Relaxed structures from a DFT study of Si (Fd-3m); in tension along [111]

They can include metastable forms, forms that only their symmetry keeps from distorting, and reference structures, such as a clean host or a free molecule. Many lattices were held, and may come from another functional.

The crystal (Si), relaxed in r2SCAN with its tensile strain held at 1% and its other strains free:
{"group": "R-3m", "cell": {"a": 3.84, "c": 9.517}, "sites": [["Si", "6c", 0, 0, 0.1245]]}

The crystal (Si), relaxed in r2SCAN with its tensile strain held at 2.5% and its other strains free:
{"group": "R-3m", "cell": {"a": 3.831, "c": 9.658}, "sites": [["Si", "6c", 0, 0, 0.3761]]}

The crystal (Si), relaxed in r2SCAN with its tensile strain held at 5% and its other strains free:
{"group": "R-3m", "cell": {"a": 3.818, "c": 9.893}, "sites": [["Si", "6c", 0, 0, 0.3769]]}

The crystal (Si), relaxed in r2SCAN with its tensile strain held at 7.5% and its other strains free:
{"group": "R-3m", "cell": {"a": 3.807, "c": 10.129}, "sites": [["Si", "6c", 0, 0, 0.3773]]}

The crystal (Si), relaxed in r2SCAN with its tensile strain held at 10% and its other strains free:
{"group": "R-3m", "cell": {"a": 3.799, "c": 10.365}, "sites": [["Si", "6c", 0, 0, 0.1225]]}

The crystal (Si), relaxed in r2SCAN with its tensile strain held at 12.5% and its other strains free:
{"group": "R-3m", "cell": {"a": 3.793, "c": 10.6}, "sites": [["Si", "6c", 0, 0, 0.3773]]}

The crystal (Si), relaxed in r2SCAN with its tensile strain held at 15% and its other strains free:
{"group": "R-3m", "cell": {"a": 3.789, "c": 10.836}, "sites": [["Si", "6c", 0, 0, 0.3768]]}

The crystal (Si), relaxed in r2SCAN with its tensile strain held at 20% and its other strains free:
{"group": "R-3m", "cell": {"a": 3.781, "c": 11.307}, "sites": [["Si", "6c", 0, 0, 0.1248]]}

The crystal (Si), relaxed in r2SCAN with its tensile strain held at 22.5% and its other strains free:
{"group": "R-3m", "cell": {"a": 3.777, "c": 11.542}, "sites": [["Si", "6c", 0, 0, 0.1262]]}

The crystal (Si), relaxed in r2SCAN with its tensile strain held at 17.5% and its other strains free:
{"group": "R-3m", "cell": {"a": 3.785, "c": 11.071}, "sites": [["Si", "6c", 0, 0, 0.1239]]}

The crystal (Si), relaxed in PBEsol with its tensile strain held at 1% and its other strains free:
{"group": "R-3m", "cell": {"a": 3.837, "c": 9.509}, "sites": [["Si", "6c", 0, 0, 0.1245]]}

The crystal (Si), relaxed in PBEsol with its tensile strain held at 2.5% and its other strains free:
{"group": "R-3m", "cell": {"a": 3.827, "c": 9.651}, "sites": [["Si", "6c", 0, 0, 0.1238]]}

The crystal (Si), relaxed in PBEsol with its tensile strain held at 5% and its other strains free:
{"group": "R-3m", "cell": {"a": 3.812, "c": 9.886}, "sites": [["Si", "6c", 0, 0, 0.1229]]}

The crystal (Si), relaxed in PBEsol with its tensile strain held at 7.5% and its other strains free:
{"group": "R-3m", "cell": {"a": 3.799, "c": 10.121}, "sites": [["Si", "6c", 0, 0, 0.1223]]}

The crystal (Si), relaxed in PBEsol with its tensile strain held at 10% and its other strains free:
{"group": "R-3m", "cell": {"a": 3.789, "c": 10.357}, "sites": [["Si", "6c", 0, 0, 0.122]]}

The crystal (Si), relaxed in PBEsol with its tensile strain held at 12.5% and its other strains free:
{"group": "R-3m", "cell": {"a": 3.78, "c": 10.592}, "sites": [["Si", "6c", 0, 0, 0.3781]]}

The crystal (Si), relaxed in PBEsol with its tensile strain held at 15% and its other strains free:
{"group": "R-3m", "cell": {"a": 3.774, "c": 10.827}, "sites": [["Si", "6c", 0, 0, 0.3778]]}

The crystal (Si), relaxed in PBEsol with its tensile strain held at 17.5% and its other strains free:
{"group": "R-3m", "cell": {"a": 3.767, "c": 11.063}, "sites": [["Si", "6c", 0, 0, 0.3772]]}

The crystal (Si), relaxed in PBEsol with its tensile strain held at 22.5% and its other strains free:
{"group": "R-3m", "cell": {"a": 3.755, "c": 11.534}, "sites": [["Si", "6c", 0, 0, 0.3754]]}

The crystal (Si), relaxed in PBEsol with its tensile strain held at 20% and its other strains free:
{"group": "R-3m", "cell": {"a": 3.761, "c": 11.298}, "sites": [["Si", "6c", 0, 0, 0.1236]]}

The crystal (Si), relaxed in RPBE with its tensile strain held at 1% and its other strains free:
{"group": "R-3m", "cell": {"a": 3.881, "c": 9.617}, "sites": [["Si", "6c", 0, 0, 0.1246]]}

The crystal (Si), relaxed in RPBE with its tensile strain held at 2.5% and its other strains free:
{"group": "R-3m", "cell": {"a": 3.873, "c": 9.76}, "sites": [["Si", "6c", 0, 0, 0.124]]}

The crystal (Si), relaxed in RPBE with its tensile strain held at 5% and its other strains free:
{"group": "R-3m", "cell": {"a": 3.86, "c": 9.998}, "sites": [["Si", "6c", 0, 0, 0.3768]]}

The crystal (Si), relaxed in RPBE with its tensile strain held at 7.5% and its other strains free:
{"group": "R-3m", "cell": {"a": 3.85, "c": 10.236}, "sites": [["Si", "6c", 0, 0, 0.1228]]}

The crystal (Si), relaxed in RPBE with its tensile strain held at 10% and its other strains free:
{"group": "R-3m", "cell": {"a": 3.843, "c": 10.474}, "sites": [["Si", "6c", 0, 0, 0.3773]]}

The crystal (Si), relaxed in RPBE with its tensile strain held at 12.5% and its other strains free:
{"group": "R-3m", "cell": {"a": 3.838, "c": 10.712}, "sites": [["Si", "6c", 0, 0, 0.1229]]}

The crystal (Si), relaxed in RPBE with its tensile strain held at 15% and its other strains free:
{"group": "R-3m", "cell": {"a": 3.834, "c": 10.951}, "sites": [["Si", "6c", 0, 0, 0.3766]]}

The crystal (Si), relaxed in RPBE with its tensile strain held at 20% and its other strains free:
{"group": "R-3m", "cell": {"a": 3.825, "c": 11.427}, "sites": [["Si", "6c", 0, 0, 0.3749]]}

The crystal (Si), relaxed in RPBE with its tensile strain held at 22.5% and its other strains free:
{"group": "R-3m", "cell": {"a": 3.823, "c": 11.665}, "sites": [["Si", "6c", 0, 0, 0.1266]]}

The crystal (Si), relaxed in RPBE with its tensile strain held at 17.5% and its other strains free:
{"group": "R-3m", "cell": {"a": 3.83, "c": 11.189}, "sites": [["Si", "6c", 0, 0, 0.3759]]}
